Relaxed structures from a DFT study of gaseous AlH2(iPr); name: dihydrido(isopropyl)aluminium

They can include metastable forms and fragments. An ion may have rearranged or come apart. Learned potentials proposed many of the starting structures.

The neutral form of AlH2(iPr) (1 Al, 3 C and 9 H atoms, singlet), relaxed in ωB97X-D3(BJ):
13
pbc="F F F"
Al 0.758 -0.421 -1.667
H 0.012 -1.434 -2.642
H 1.97 0.445 -2.225
C 0.553 1.105 0.811
C 0.211 -0.267 0.208
C -1.265 -0.635 0.424
H -0.022 1.913 0.327
H 0.317 1.146 1.89
H 1.62 1.354 0.695
H 0.825 -1.026 0.737
H -1.937 0.081 -0.081
H -1.536 -0.626 1.495
H -1.505 -1.636 0.028

The cation of AlH2(iPr) (1 Al, 3 C and 9 H atoms, charge +1, doublet), relaxed in ωB97X-D3(BJ):
13
pbc="F F F"
Al 0.946 -0.096 -1.56
H 2.493 -0.259 -1.509
H -0.284 0.114 -2.491
C 0.227 1.199 0.386
C 0.193 -0.312 0.47
C -1.101 -1.036 0.582
H -0.679 1.629 -0.066
H 0.319 1.588 1.42
H 1.136 1.631 -0.097
H 1.085 -0.796 0.9
H -1.883 -0.614 -0.068
H -1.459 -0.932 1.629
H -0.994 -2.116 0.403

The anion of AlH2(iPr) (1 Al, 3 C and 9 H atoms, charge -1, doublet), relaxed in ωB97X-D3(BJ):
13
pbc="F F F"
Al 0.796 0.187 -1.774
H 0.446 -1.06 -2.784
H 2.408 0.495 -1.741
C 0.468 0.864 1.111
C 0.134 -0.232 0.095
C -1.355 -0.586 0.142
H -0.06 1.804 0.863
H 0.178 0.593 2.15
H 1.547 1.097 1.117
H 0.707 -1.141 0.377
H -1.974 0.281 -0.156
H -1.694 -0.896 1.155
H -1.6 -1.406 -0.556
